Relaxed surfaces of W2B2Al (Pmmn)

Miller indices refer to the conventional cell with roughly a = 3.2 Å, b = 3.1 Å, c = 11.2 Å. A slab's termination, or an adsorbate's site, needn't be the most stable one. Unless it was free, the lattice is the bulk crystal's, which may come from another functional.

A (001) slab (2 Al, 4 B and 4 W atoms), relaxed in r2SCAN:
10
Lattice="3.1204 0 0 0 3.1741 0 0 0 24.5097" pbc="T T F"
Al 0.78 2.381 7.336
W 2.34 0.794 8.952
B 0.78 2.381 9.643
B 2.34 2.381 10.655
W 0.78 0.794 11.385
W 2.34 2.381 13.125
B 0.78 0.794 13.854
B 2.34 0.794 14.867
W 0.78 2.381 15.557
Al 2.34 0.794 17.173
